Relaxed structures: R-3 CaPtF6(01-12) on P63mc ZnO(11-20)

1 cell of CaPtF6(01-12) on 1 of ZnO(11-20), with [2-1-10] along [0001]; the film is strained by +2.6% and −3.1% in the plane and +0.2% along its normal. The learned potential PET-MAD placed the film on the substrate, for up to three pairs of terminations. DFT then relaxed up to 6 Å on each side of the interface, with the rest of the substrate held and the rest of the film rigid, and the same atoms of each slab alone.

The interface (5 Ca, 30 F, 28 O, 5 Pt and 28 Zn atoms), relaxed in r2SCAN+rVV10:
96
Lattice="5.2019 0 0 0 5.5981 0 0 0 53.76" pbc="T T F"
O 3.242 0.98 6.696
O 0.642 4.628 6.699
Zn 5.065 0.711 6.942
Zn 2.465 4.895 6.944
O 0.631 1.843 8.318
Zn 2.601 1.911 8.267
Zn 0 3.692 8.265
O 3.232 3.761 8.317
O 3.218 0.95 9.914
Zn 5.193 0.916 9.948
O 0.618 4.651 9.915
Zn 2.592 4.683 9.95
O 0.627 1.866 11.537
Zn 2.603 1.866 11.537
Zn 0.002 3.732 11.537
O 3.228 3.732 11.537
Zn 0.002 0.933 13.153
O 3.228 0.933 13.153
O 0.627 4.665 13.153
Zn 2.603 4.665 13.153
O 0.627 1.866 14.769
Zn 2.603 1.866 14.769
Zn 0.002 3.732 14.769
O 3.228 3.732 14.769
Zn 0.002 0.933 16.385
O 3.228 0.933 16.385
O 0.627 4.665 16.385
Zn 2.603 4.665 16.385
O 0.627 1.866 18.001
Zn 2.603 1.866 18.001
Zn 0.002 3.732 18.001
O 3.228 3.732 18.001
Zn 0.002 0.933 19.617
O 3.228 0.933 19.617
O 0.627 4.665 19.617
Zn 2.603 4.665 19.617
O 0.627 1.866 21.233
Zn 2.603 1.866 21.233
Zn 0.002 3.732 21.233
O 3.228 3.732 21.233
O 3.244 0.936 22.842
O 0.632 4.676 22.838
Zn 2.602 4.681 22.82
Zn 0.017 0.946 22.875
Zn 0.007 3.716 24.433
O 3.248 3.709 24.377
O 0.642 1.844 24.533
Zn 2.623 1.861 24.453
O 0.672 4.65 26.041
Zn 2.636 4.644 26.014
O 3.255 0.892 26.068
Zn 0.018 0.893 26.169
O 3.356 3.594 27.413
Zn 2.497 1.941 27.502
Zn 0.011 3.573 27.519
O 0.632 1.75 27.884
F 1.306 4.58 28.882
F 3.125 2.169 29.675
F 4.015 4.917 29.689
Ca 0.104 1.081 30.073
Pt 2.471 3.936 30.335
F 0.924 2.974 30.977
F 1.87 5.594 31.084
F 3.528 3.451 31.874
F 4.575 0.751 32.271
F 1.803 1.369 33.378
F 0.952 4.346 33.405
Pt 0.219 0.444 33.995
Ca 2.827 3.247 34.025
F 4.661 2.104 34.63
F 3.832 5.146 34.653
F 1.084 0.13 35.707
F 1.96 2.905 36.061
F 3.581 0.94 37.137
F 4.415 3.493 37.114
Pt 2.822 2.598 37.78
Ca 0.219 5.398 37.78
F 1.231 1.701 38.444
F 2.06 4.258 38.421
F 3.685 2.283 39.498
F 4.561 5.058 39.852
F 1.813 0.048 40.905
F 0.98 3.093 40.928
Ca 2.82 1.953 41.571
Pt 0.221 4.752 41.571
F 4.684 0.836 42.2
F 3.854 3.83 42.238
F 1.114 4.429 43.266
F 2.077 1.657 43.701
F 4.529 2.208 44.821
F 3.688 5.186 44.786
Ca 0.392 4.092 45.317
Pt 2.951 1.264 45.431
F 1.372 0.33 46.057
F 2.204 2.943 46.077
F 3.825 0.882 47.082

The strained slab of R-3 CaPtF6(01-12) alone (5 Ca, 30 F and 5 Pt atoms), relaxed in r2SCAN+rVV10:
40
Lattice="5.2019 0 0 0 5.5981 0 0 0 32" pbc="T T F"
F 1.796 4.316 6.75
F 3.448 2.243 7.721
F 4.261 4.858 7.754
Pt 2.691 3.914 8.383
Ca 0.061 1.09 8.465
F 1.119 2.957 8.996
F 1.951 5.586 9.038
F 3.59 3.497 10.091
F 4.544 0.731 10.526
F 1.798 1.336 11.567
F 0.96 4.327 11.608
Pt 0.227 0.414 12.227
Ca 2.841 3.221 12.2
F 4.673 2.076 12.853
F 3.843 5.118 12.876
F 1.095 0.102 13.93
F 1.972 2.877 14.284
F 4.426 3.465 15.337
F 3.593 0.912 15.36
Pt 2.833 2.571 16.003
Ca 0.23 5.37 16.003
F 2.072 4.23 16.644
F 1.242 1.673 16.667
F 3.696 2.256 17.721
F 4.572 5.03 18.075
F 1.825 0.021 19.128
F 0.992 3.066 19.151
Ca 2.831 1.926 19.794
Pt 0.232 4.724 19.794
F 4.696 0.808 20.423
F 3.866 3.802 20.461
F 1.126 4.401 21.489
F 2.089 1.629 21.924
F 4.541 2.18 23.044
F 3.699 5.158 23.009
Ca 0.404 4.064 23.54
Pt 2.963 1.236 23.654
F 1.384 0.302 24.28
F 2.215 2.915 24.3
F 3.837 0.854 25.305
